Relaxed structures from a DFT study of gaseous ZrH(NHMe)3; name: hydridotris(methylamido)zirconium

They can include metastable forms and fragments. An ion may have rearranged or come apart. Learned potentials proposed many of the starting structures.

The neutral form of ZrH(NHMe)3 (3 C, 13 H, 3 N and 1 Zr atoms, singlet), relaxed in ωB97X-D3(BJ):
20
pbc="F F F"
Zr -0.098 -0.127 -0.189
H -0.851 -1.101 -1.626
C 2.681 -0.718 -0.894
N 1.709 -0.974 0.163
H 3.56 -0.147 -0.543
H 2.209 -0.112 -1.693
H 3.038 -1.641 -1.382
H 2.083 -1.549 0.905
C -1.406 -1.702 1.903
N -1.387 -0.348 1.359
H -0.706 -2.342 1.33
H -2.396 -2.184 1.82
H -1.083 -1.748 2.959
H -2.033 0.269 1.83
C -1.258 2.441 -0.977
N 0.039 1.789 -0.836
H -1.467 2.762 -2.012
H -1.377 3.315 -0.311
H -2.063 1.728 -0.71
H 0.807 2.39 -1.098

The cation of ZrH(NHMe)3 (3 C, 13 H, 3 N and 1 Zr atoms, charge +1, doublet), relaxed in ωB97X-D3(BJ):
20
pbc="F F F"
Zr -0.564 -0.121 0.136
H -0.593 -1.645 -0.933
C 2.569 -0.175 -0.743
N 1.658 0.176 0.307
H 3.125 0.724 -1.073
H 2.044 -0.631 -1.594
H 3.331 -0.881 -0.358
H 2.14 0.602 1.1
C -1.318 -1.718 2.387
N -1.171 -0.308 2.007
H -1.03 -2.368 1.534
H -2.358 -1.975 2.639
H -0.664 -1.987 3.231
H -1.444 0.337 2.737
C -0.904 1.498 -2.239
N -0.951 1.598 -0.778
H -0.14 2.164 -2.672
H -1.877 1.726 -2.701
H -0.647 0.461 -2.537
H -1.207 2.522 -0.45

The anion of ZrH(NHMe)3 (3 C, 13 H, 3 N and 1 Zr atoms, charge -1, doublet), relaxed in ωB97X-D3(BJ):
20
pbc="F F F"
Zr -0.493 -0.473 -0.578
H -1.863 -0.866 -1.938
C 2.545 -1.008 -1.717
N 1.552 -0.985 -0.665
H 3.331 -0.227 -1.611
H 2.053 -0.828 -2.689
H 3.073 -1.983 -1.812
H 1.997 -1.121 0.24
C -1.941 -1.106 2.258
N -1.011 -1.457 1.205
H -2.372 -0.111 2.05
H -1.47 -1.039 3.264
H -2.797 -1.809 2.352
H -0.617 -2.381 1.37
C -0.157 2.721 -0.012
N -0.694 1.622 -0.783
H -0.93 3.44 0.343
H 0.61 3.321 -0.551
H 0.339 2.329 0.894
H -1.154 1.96 -1.623

The neutral form of Zr(NHMe)3 (3 C, 12 H, 3 N and 1 Zr atoms, doublet), relaxed in ωB97X-D3(BJ):
19
pbc="F F F"
Zr 0.451 0.123 -0.207
C -2.085 -0.998 1.281
N -0.665 -1.112 0.981
H -2.664 -1.876 0.942
H -2.509 -0.121 0.763
H -2.283 -0.855 2.359
H -0.263 -1.916 1.45
C -1.712 2.262 -1.186
N -0.355 1.738 -1.162
H -2.149 2.265 -2.202
H -1.779 3.29 -0.785
H -2.368 1.634 -0.561
H 0.257 2.31 -1.736
C 3.032 -1.427 0.226
N 2.434 -0.28 -0.444
H 3.828 -1.142 0.938
H 2.263 -1.96 0.815
H 3.452 -2.166 -0.48
H 3.115 0.228 -0.992

The cation of Zr(NHMe)3 (3 C, 12 H, 3 N and 1 Zr atoms, charge +1, singlet), relaxed in ωB97X-D3(BJ):
19
pbc="F F F"
Zr 0.064 -0.3 -0.1
C -2.857 -0.434 -0.492
N -1.799 -0.583 0.515
H -2.407 -0.221 -1.48
H -3.532 0.403 -0.256
H -3.451 -1.355 -0.599
H -2.171 -0.798 1.433
C 1.145 -0.63 2.622
N 1.481 -0.148 1.277
H 1.825 -1.431 2.952
H 0.122 -1.052 2.625
H 1.162 0.183 3.364
H 2.418 0.234 1.23
C 1.712 1.058 -2.134
N 0.336 0.658 -1.814
H 2.053 0.621 -3.086
H 1.821 2.153 -2.183
H 2.401 0.697 -1.346
H -0.323 0.946 -2.528

The anion of Zr(NHMe)3 (3 C, 12 H, 3 N and 1 Zr atoms, charge -1, singlet), relaxed in ωB97X-D3(BJ):
19
pbc="F F F"
Zr 0.609 -0.362 0.256
C 1.65 2.675 1.267
N 1.656 1.305 0.813
H 0.643 3.103 1.135
H 2.35 3.325 0.7
H 1.906 2.781 2.343
H 2.58 0.875 0.984
C 0.07 -1.505 -2.698
N 0.815 -0.664 -1.785
H 0.698 -2.268 -3.202
H -0.453 -0.932 -3.494
H -0.709 -2.053 -2.143
H 1.529 -0.136 -2.275
C -2.526 -0.823 1.41
N -1.19 -1.069 0.922
H -2.632 -0.993 2.502
H -2.798 0.228 1.222
H -3.294 -1.447 0.906
H -0.904 -2.04 1.138

The neutral form of ZrH(NHMe)2 (2 C, 9 H, 2 N and 1 Zr atoms, doublet), relaxed in ωB97X-D3(BJ):
14
pbc="F F F"
Zr -0.141 -0.126 -0.106
H -1.351 -1.29 -1.003
C 1.431 0.254 -2.543
N 1.396 0.673 -1.146
H 1.331 1.098 -3.248
H 0.578 -0.425 -2.748
H 2.345 -0.31 -2.799
H 2.15 1.302 -0.908
C -1.59 -0.42 2.427
N -0.44 0.27 1.854
H -2.083 -1.032 1.645
H -2.359 0.273 2.811
H -1.311 -1.117 3.237
H 0.044 0.848 2.526

The cation of ZrH(NHMe)2 (2 C, 9 H, 2 N and 1 Zr atoms, charge +1, singlet), relaxed in ωB97X-D3(BJ):
14
pbc="F F F"
Zr 0.127 -0.504 0.011
H -1.212 -1.362 -0.92
C 1.313 0.296 -2.476
N 1.423 0.527 -1.027
H 1.024 1.212 -3.013
H 0.524 -0.457 -2.678
H 2.254 -0.093 -2.894
H 2.125 1.216 -0.779
C -1.596 -0.339 2.298
N -0.303 0.154 1.8
H -2.049 -1.025 1.554
H -2.312 0.482 2.451
H -1.478 -0.902 3.236
H 0.159 0.796 2.436

The anion of ZrH(NHMe)2 (2 C, 9 H, 2 N and 1 Zr atoms, charge -1, singlet), relaxed in ωB97X-D3(BJ):
14
pbc="F F F"
Zr -1.294 -0.49 0.307
H -2.912 0.441 0.802
C 1.263 0.087 2.402
N 0.062 -0.466 1.824
H 1.52 1.028 1.888
H 1.153 0.33 3.48
H 2.142 -0.584 2.306
H -0.17 -1.37 2.271
C -0.073 0.432 -2.684
N -0.85 -0.222 -1.658
H -0.692 0.793 -3.532
H 0.719 -0.217 -3.112
H 0.43 1.314 -2.258
H -1.298 -1.076 -2.036
